Relaxed structures: amorphous Si88Al12 oxynitride with 55% N

A learned potential made each cell by melting and quenching, and DFT then relaxed it at 0 K.

A cell of the glass, with its volume free (Al5N33O28Si35), relaxed in r2SCAN+rVV10:
101
Lattice="10.6998 0 0 0 10.6998 0 0 0 10.6998" pbc="T T T"
Si 2.141 7.326 0.017
O 0.422 2.02 0.308
N 3.326 6.09 0.293
Si 2.959 4.373 0.459
Si 7.901 6.651 0.469
O 0.946 10.303 0.468
N 4.554 3.694 0.619
O 0.188 4.988 0.567
Si 6.342 9.019 0.721
Si 9.569 1.701 0.772
Si 4.937 6.451 0.821
N 4.902 8.149 0.927
O 7.82 8.219 1.109
Si 7.978 3.955 1.336
O 3.869 10.514 1.325
N 9.46 3.185 1.573
N 2.099 8.249 1.592
N 8.852 0.592 1.818
N 8.287 5.663 1.822
N 2.06 3.91 1.863
Si 0.284 4.092 1.914
Si 3.704 8.945 1.862
Si 0.898 9.487 1.912
N 6.633 10.191 1.858
O 10.058 8.926 2.081
N 6.788 3.136 2.232
Si 5.261 3.897 2.221
O 5.253 5.567 2.205
Si 8.502 9.622 2.182
Al 7.077 1.279 2.255
O 1.342 10.524 3.042
Si 9.35 5.808 3.232
N 10.653 4.901 3.327
N 4.427 8.925 3.363
N 4.351 3.153 3.456
Si 2.645 3.599 3.472
Al 5.994 9.859 3.624
O 6.113 0.97 3.797
N 7.907 9.224 3.829
O 1.646 2.463 3.97
Al 2.053 0.829 4.297
O 2.649 4.844 4.502
Si 4.963 1.939 4.555
N 9.091 6.741 4.622
O 3.733 0.943 4.796
O 6.404 6.901 4.86
Si 7.752 7.797 4.859
Si 3.913 8.573 4.891
O 2.437 9.2 4.969
Al 8.877 9.938 5.469
O 1.126 6.618 5.595
N 3.844 7.012 5.575
N 10.431 8.928 5.598
O 5.261 9.374 5.583
Si 2.561 5.878 5.707
Si 10.338 7.213 5.806
O 8.347 0.844 5.867
N 1.242 0.533 6
N 5.838 2.355 5.992
Si 1.23 9.522 5.985
Si 5.396 6.558 6.135
O 5.494 4.957 6.34
N 7.831 8.694 6.308
Si 7.106 1.394 6.745
Si 6.312 9.094 6.879
Si 5.971 3.627 7.183
O 2.769 5.115 7.16
Si 1.774 1.227 7.366
O 2.583 2.573 7.424
N 9.896 6.734 7.415
O 1.82 8.902 7.362
N 5.731 7.592 7.523
N 6.431 0.002 7.595
N 7.412 2.728 7.837
O 7.419 5.374 7.865
Si 3.133 3.936 8.222
Si 8.959 5.588 8.246
N 4.858 3.682 8.566
N 1.439 0.441 8.801
Al 6.694 6.739 8.788
Si 1.426 9.406 8.831
N 9.803 4.224 8.855
Si 10.236 7.462 8.973
O 10.531 9.034 9.05
Si 5.9 0.06 9.178
Si 8.428 3.062 9.209
O 4.292 10.393 9.353
N 2.124 4.087 9.619
N 8.723 6.818 9.618
Si 0.57 4.877 9.723
N 0.868 6.63 9.65
O 2.471 8.619 9.763
O 8.931 1.671 9.917
O 6.669 9.495 9.896
Si 5.647 3.182 10.098
N 5.686 1.428 10.279
Si 1.431 0.953 10.439
N 7.336 3.754 10.371
N 6.342 6.379 10.525
O 2.88 1.624 10.639
Si 4.157 0.662 10.685

A cell of the glass, with its volume free (Al5N33O26Si34), relaxed in r2SCAN+rVV10:
98
Lattice="10.363 0 0 0 10.363 0 0 0 10.363" pbc="T T T"
Si 4.22 5.659 0.057
Al 8.738 3.964 0.192
N 5.261 1.371 0.417
O 2.721 6.223 0.534
N 5.695 6.568 0.52
N 4.112 4.074 0.833
Si 1.07 6.426 0.818
Si 0.304 1.351 1.022
O 1.78 2.206 1.015
N 0.447 8.06 0.982
N 9.368 2.476 1.083
Si 6.897 5.594 1.202
Si 5.263 2.852 1.281
N 8.551 5.318 1.431
N 5.555 8.969 1.379
Si 5.963 0.183 1.523
N 2.8 9.222 1.497
O 7.541 0.484 1.554
Si 2.84 3.186 1.781
O 6.776 2.931 1.897
Si 8.104 1.923 2.054
Si 1.218 9.126 2.169
N 0.349 0.266 2.379
N 0.732 5.932 2.42
O 4.197 2.496 2.551
O 6.195 5.374 2.66
Al 4.263 9.012 2.663
Si 9.498 5.47 2.869
O 5.208 0.296 3.025
O 2.152 3.806 3.06
Si 9.624 0.278 3.685
N 8.609 1.633 3.661
Al 1.767 6.733 3.706
O 8.762 9.25 3.726
N 1.355 8.475 3.761
N 9.836 4.091 3.906
N 8.422 6.409 3.89
Al 4.39 1.485 4.051
Si 7.001 5.393 4.083
O 2.679 1.07 4.155
Si 1.125 4.098 4.287
N 4.22 8.041 4.277
N 7.305 3.845 4.671
Si 8.502 7.933 4.653
Si 8.739 2.975 4.755
N 1.765 5.543 5.002
N 0.212 0.278 5.186
O 6.955 8.026 5.178
O 1.156 2.855 5.342
N 5.751 5.622 5.282
Si 5.488 7.291 5.343
Si 0.821 8.98 5.298
Si 1.713 1.339 5.402
O 4.554 0.03 5.534
N 5.033 2.529 5.528
O 9.847 8.048 5.677
Si 3.77 8.926 5.726
Si 6.031 3.915 5.834
N 8.814 2.293 6.346
N 2.19 9.245 6.334
Si 4.544 1.298 6.592
Si 1.97 5.496 6.663
Al 9.389 0.552 6.791
N 4.76 7.933 6.754
N 2.741 1.46 6.894
O 2.937 4.215 6.936
O 0.499 5.279 7.317
N 8.051 9.66 7.272
N 6.709 3.966 7.447
O 2.59 6.714 7.501
O 0.475 0.482 7.735
Si 8.109 2.933 7.77
Si 2.659 2.94 7.866
N 5.38 0.773 7.956
Si 1.914 10.147 7.976
Si 4.059 7.113 8.072
O 7.329 6.66 8.198
Si 6.939 0.137 8.29
Si 7.909 8.251 8.35
Si 6.442 5.268 8.555
O 7.753 1.551 8.655
O 1.351 3.256 8.749
Si 0.256 4.48 8.687
N 4.746 5.644 8.696
O 3.949 2.748 8.827
N 9.091 3.866 8.794
O 9.31 8.132 9.14
N 1.556 8.778 9.054
N 3.045 0.278 9.276
Si 4.414 1.252 9.302
N 6.748 9.07 9.322
N 4.112 8.096 9.485
Si 0.124 8.942 9.9
O 0.434 5.421 10.038
O 6.888 4.547 10.109
Si 2.889 9.133 10.104
O 10.336 0.199 10.257
Si 5.627 8.187 10.297

A cell of the glass, with its volume free (Al4N32O26Si34), relaxed in r2SCAN+rVV10:
96
Lattice="10.322 0 0 0 10.322 0 0 0 10.322" pbc="T T T"
O 4.649 2.003 0.03
O 2.129 0.523 0.121
O 1.447 5.884 0.155
Si 5.64 0.762 0.314
Si 0.02 4.99 0.29
N 8.922 6.013 0.447
Si 4.622 5.353 0.64
Si 3.058 9.574 0.628
N 4.796 9.611 0.666
Si 3.407 2.725 0.848
N 6.26 4.843 0.884
Si 9.227 7.651 0.99
N 0.569 8.034 1.11
Si 5.463 8.041 1.086
O 4.318 6.857 1.231
N 3.537 4.339 1.403
Si 7.992 1.814 1.492
N 6.365 1.499 1.739
N 0.437 4.228 1.752
O 8.839 0.493 1.876
Al 2.039 5.098 2.076
N 3.447 1.813 2.293
N 2.623 9.378 2.311
O 8.314 3.161 2.485
N 8.614 8.016 2.484
Al 6.748 4.303 2.567
Si 1.198 8.493 2.64
N 6.047 8.186 2.709
Si 5.124 1.92 2.906
Si 9.927 3.479 3.01
Si 8.774 9.643 3.03
Si 3.207 0.402 3.246
O 1.735 6.893 3.231
O 7.341 5.685 3.345
Si 7.365 7.258 3.365
O 0.183 2.048 3.48
N 5.37 3.532 3.476
N 0.115 9.565 3.553
N 4.851 0.438 3.747
O 2.438 4.545 3.823
Si 5.886 9.434 3.973
O 7.479 10.049 3.966
O 9.762 4.504 4.224
Si 0.58 0.713 4.353
Si 4.123 4.339 4.418
O 2.185 0.631 4.497
Si 2.288 6.054 4.645
O 7.713 7.692 4.898
N 3.957 5.992 5
O 5.27 8.628 5.202
O 4.02 3.219 5.593
O 10.092 0.825 5.739
Si 10.019 5 5.739
N 1.024 6.113 5.785
Al 4.59 7.352 6.205
O 9.991 8.2 6.226
O 6.574 3.834 6.272
Si 8.514 7.455 6.261
N 8.625 5.72 6.424
O 5.726 1.298 6.533
Si 5.294 2.829 6.544
O 0.16 3.696 6.554
Si 1.039 7.484 6.9
N 2.668 7.956 6.903
Si 7.094 5.16 7.028
N 5.939 6.343 7.218
Si 9.911 1.232 7.291
N 8.54 2.256 7.725
O 2.302 4.479 7.696
N 7.892 8.061 7.729
Al 5.263 0.209 7.805
N 5.037 8.663 7.865
N 1.039 1.825 7.976
O 4.742 3.247 8.004
Si 0.979 3.548 7.976
N 3.429 0.288 8.187
Si 3.353 8.88 8.178
N 9.316 0.008 8.336
Si 6.308 7.641 8.295
N 0.361 7.644 8.557
Si 9.223 8.667 8.626
Si 3.516 4.033 8.681
O 7.527 4.722 8.775
Si 8.058 1.048 8.929
Si 2.325 1.301 8.976
Si 8.662 3.394 8.972
N 10.166 4.162 9.148
N 6.517 0.471 9.208
O 4.182 5.324 9.384
N 2.576 2.922 9.648
N 2.763 8.355 9.756
N 6.421 7.265 10.021
Si 1.344 7.502 9.978
N 8.354 2.251 10.223
Si 7.28 5.766 10.242
O 8.715 8.668 10.174

A cell of the glass, with its volume free (Al5N33O28Si35), relaxed in r2SCAN+rVV10:
101
Lattice="10.7459 0 0 0 10.7459 0 0 0 10.7459" pbc="T T T"
O 6.693 4.894 0.021
O 4.294 5.548 0.12
O 5.368 2.068 0.235
O 8.747 3.455 0.397
N 1.314 4.985 0.517
Si 1.167 6.723 0.482
N 2.815 3.057 0.64
Si 9.66 2.139 0.693
O 9.45 9.548 0.742
N 3.567 9.869 0.876
Si 8.009 10.496 1.042
Si 5.537 5.227 1.135
Si 9.827 7.893 1.104
Si 4.299 2.562 1.328
O 8.417 7.188 1.349
Si 6.907 7.824 1.296
O 8.664 1.112 1.582
Si 1.456 3.608 1.645
N 0.11 2.618 1.754
N 5.909 6.649 2.034
N 0.433 7.329 1.965
N 7.135 9.402 1.99
N 5.049 3.915 2.137
Si 3.195 10.74 2.201
O 4.067 1.37 2.372
N 1.632 0.176 2.852
Al 0.755 1.708 3.217
O 1.923 3.243 3.228
Si 0.774 7.075 3.644
Si 6.102 6.716 3.748
Si 7.546 9.349 3.671
Si 5.041 3.956 3.876
O 9.082 9.929 3.856
O 3.706 9.984 3.897
O 0.975 5.531 3.984
N 7.5 7.649 4.048
O 2.057 7.963 3.974
Al 1.935 9.666 4.136
N 6.292 5.11 4.287
O 4.925 7.636 4.403
N 6.257 10.129 4.477
N 5.213 2.403 4.607
Al 2.057 4.385 4.611
O 3.744 4.615 4.562
N 10.249 7.668 4.585
O 7.859 1.382 4.703
O 8.725 3.745 4.658
Si 4.829 9.206 4.817
Si 6.302 1.051 4.942
N 10.714 1.855 4.917
Si 10.065 9.318 5.095
Si 8.705 7.327 5.204
Si 9.118 2.274 5.252
Si 7.515 4.613 5.325
N 0.773 10.067 5.512
Si 0.955 0.948 6.03
N 2.555 1.77 6.126
Si 4.346 2.099 6.095
N 8.323 5.921 6.066
N 8.771 8.819 6.142
N 5.585 0.959 6.507
O 6.844 3.717 6.517
O 1.729 4.409 6.512
N 4.424 9.27 6.501
O 8.887 2.219 6.891
O 4.091 3.283 7.239
O 2.478 7.277 7.155
Si 2.454 3.079 7.295
Al 1.475 5.928 7.513
Si 5.367 10.368 7.541
O 0.517 1.044 7.579
Si 3.702 8.199 7.614
Si 7.772 3.074 7.697
Si 8.829 5.842 7.695
Si 8.272 8.966 7.71
N 10.47 6.401 7.859
N 6.637 9.276 8.032
N 8.417 4.454 8.537
N 8.077 7.245 8.474
N 4.804 7.136 8.573
N 9.612 9.292 8.68
O 3.445 9.312 8.778
O 5.086 0.489 8.911
N 1.793 2.849 8.882
Si 9.918 7.637 8.911
Si 6.381 7.8 8.927
O 2.658 5.288 8.98
N 7.051 2.508 9.118
Si 0.922 1.298 9.156
Si 3.667 6.516 9.748
Si 6.152 1.256 9.846
N 1.407 10.5 9.862
N 10.167 1.366 10.02
Si 7.707 3.883 10.009
Al 10.351 10.254 10.032
Si 2.237 4.021 10.088
Si 2.714 9.438 10.28
N 10.526 7.372 10.409
N 2.477 7.555 10.423
O 7.184 0.122 10.454
O 6.431 7.99 10.519

A cell of the glass, with its volume free (Al5N33O26Si34), relaxed in r2SCAN+rVV10:
98
Lattice="10.6181 0 0 0 10.6181 0 0 0 10.6181" pbc="T T T"
N 9.182 7.929 0.034
O 2.571 1.62 0.105
O 0.538 3.174 0.091
Si 7.522 8.299 0.225
N 7.32 10.027 0.335
O 4.241 7.382 0.699
Si 5.8 0.081 0.87
Al 0.005 7.412 0.946
Si 4.013 8.895 1.074
O 2.492 9.408 1.135
O 6.116 1.642 1.262
Al 5.521 6.241 1.268
O 6.663 7.59 1.297
Si 8.401 4.221 1.597
O 10.007 4.752 1.615
O 2.161 4.403 1.67
Si 0.709 3.703 1.763
N 7.058 5.111 1.883
N 5.038 9.835 2.159
N 8.343 2.83 2.589
O 10.589 7.578 2.635
Si 6.766 2.109 2.724
N 4.647 5.477 2.771
Si 2.979 5.176 2.942
O 2.351 6.671 2.885
N 0.537 2.523 2.973
Si 6.126 4.799 3.25
N 5.767 3.166 3.635
N 6.822 0.723 3.692
Si 9.62 2.824 3.749
Si 1.199 7.431 3.675
Si 5.712 10.037 3.703
O 1.831 8.896 3.975
O 6.586 8.691 4.102
N 2.237 4.354 4.255
O 9.965 4.388 4.285
Al 1.89 2.437 4.452
O 7.141 5.302 4.456
O 1.045 0.708 4.903
N 9.061 1.85 4.998
Si 0.78 4.835 4.973
O 4.885 10.242 5.076
Si 7.497 1.207 5.235
N 3.58 1.976 5.211
Si 5.029 2.962 5.172
N 0.768 6.594 5.181
N 8.756 7.651 5.221
Si 7.739 8.924 5.174
Si 1.513 9.8 5.251
Si 7.864 6.198 5.546
Al 9.894 0.368 5.747
O 4.783 4.502 5.793
O 0.086 9.198 5.858
N 8.064 10.33 5.923
O 3.908 7.175 5.996
Si 3.901 0.514 6.064
N 6.32 2.169 6.143
O 0.86 3.422 6.071
Si 10.182 7.352 6.188
N 2.78 9.822 6.348
N 9.234 5.667 6.464
Si 4.935 5.981 6.464
N 6.537 6.706 6.492
Si 3.486 8.394 7.017
N 10.46 1.025 7.319
Si 0.407 2.601 7.413
N 4.441 0.906 7.66
Si 5.864 1.9 7.799
Si 8.992 4.856 7.841
O 4.805 8.9 7.869
N 10.308 7.607 7.978
O 2.402 7.741 8.02
N 4.943 5.921 8.19
Si 6.556 6.587 8.214
N 9.893 3.565 8.353
O 1.602 2.352 8.462
N 6.666 0.612 8.675
N 7.631 5.257 8.672
O 9.032 9.782 8.714
Si 5.125 10.297 8.663
Si 10.455 0.184 8.76
N 5.741 3.255 8.832
Si 1.143 8.111 8.947
Si 8.997 8.079 8.965
N 7.262 7.893 9.054
Si 4.533 4.58 9.187
N 1.127 9.846 9.298
Si 8.015 0.244 9.634
N 3.025 4.261 9.606
Si 6.901 4.126 9.753
N 9.465 1.181 9.852
Si 2.179 2.917 9.867
Si 9.649 2.86 9.931
O 1.153 7.239 10.3
N 4.556 10.164 10.311
O 5.646 5.031 10.444
Al 2.461 10.55 10.446
N 8.261 3.561 10.598

A cell of the glass, with its volume free (Al4N32O26Si34), relaxed in r2SCAN+rVV10:
96
Lattice="10.449 0 0 0 10.449 0 0 0 10.449" pbc="T T T"
O 8.077 5.716 0.069
Si 3.279 5.5 0.645
Si 3.713 8.238 0.594
Si 1.352 10.041 0.725
Si 6.167 9.472 0.769
N 7.047 7.888 0.866
N 8.369 1.689 1.201
N 4.986 5.345 1.259
N 2.321 8.8 1.33
O 5.816 2.644 1.397
O 9.991 6.977 1.507
N 0.698 2.624 1.578
O 2.256 5.937 1.824
Si 5.884 6.722 1.789
Si 6.802 1.474 1.966
Si 9.881 1.578 2.114
Si 5.018 3.848 2.102
Al 1.374 7.381 2.093
N 4.714 7.944 2.052
N 0.205 10.368 2.099
O 3.447 3.406 2.151
N 6.007 10.34 2.214
Al 8.427 7.575 2.376
Si 1.976 2.88 2.636
N 7.095 6.415 3.031
Si 5.086 9.249 3.115
O 2.308 1.476 3.436
O 7.054 1.841 3.501
O 1.43 4.029 3.621
N 5.667 4.242 3.678
N 8.796 8.838 3.674
Si 0.04 9.463 3.659
N 9.482 1.917 3.791
N 0.995 7.978 3.781
O 4.77 1.881 4.062
N 3.794 9.69 4.197
Si 6.385 5.593 4.302
Si 3.508 0.902 4.351
N 5.977 8.561 4.387
Si 7.957 1.798 4.818
Si 7.567 9.009 4.857
Si 5.254 3.153 4.961
Si 0.012 1.629 5.125
Si 1.886 4.144 5.144
N 0.468 10.408 5.101
O 3.476 7.088 5.184
Si 1.685 7.3 5.155
N 3.633 4.104 5.367
O 1.459 5.715 5.446
Si 4.533 8.61 5.379
O 7.616 0.14 5.467
N 1.15 2.719 5.807
O 3.426 1.264 5.896
N 6.879 2.873 5.851
N 5.816 5.78 5.905
Si 4.053 5.631 6.012
O 9.143 1.769 6.167
O 7.621 8.105 6.234
O 1.431 8.241 6.445
Si 0.757 9.734 6.7
Si 2.215 1.835 6.784
N 4.802 8.542 6.968
Al 8.348 0.405 7.24
Si 6.389 8.259 7.318
Si 7.667 3.226 7.497
N 9.715 9.638 7.497
N 1.746 0.382 7.567
O 9.061 4.201 7.574
O 1.402 4.694 7.743
N 4.055 5.369 7.719
Si 5.784 5.546 7.74
O 6.812 9.713 8.047
N 2.842 2.582 8.154
O 6.535 4.209 8.185
O 4.363 0.637 8.446
N 7.886 1.814 8.421
Si 10.442 4.218 8.474
Si 2.858 4.27 8.464
N 6.492 6.938 8.452
Si 2.801 0.947 8.85
Si 9.8 9.186 9.121
Si 5.537 10.251 9.061
O 0.183 2.814 9.21
N 9.078 7.675 9.446
O 0.087 5.325 9.72
Si 7.513 7.096 9.785
O 0.78 9.153 9.86
O 9.094 10.377 9.935
Si 8.08 1.179 10.001
N 2.735 4.22 10.145
O 3.488 6.865 10.204
N 4.859 9.128 10.158
N 6.582 0.404 10.27
N 2.182 0.925 10.412
Al 1.491 2.713 10.384
Si 9.61 6.369 10.429
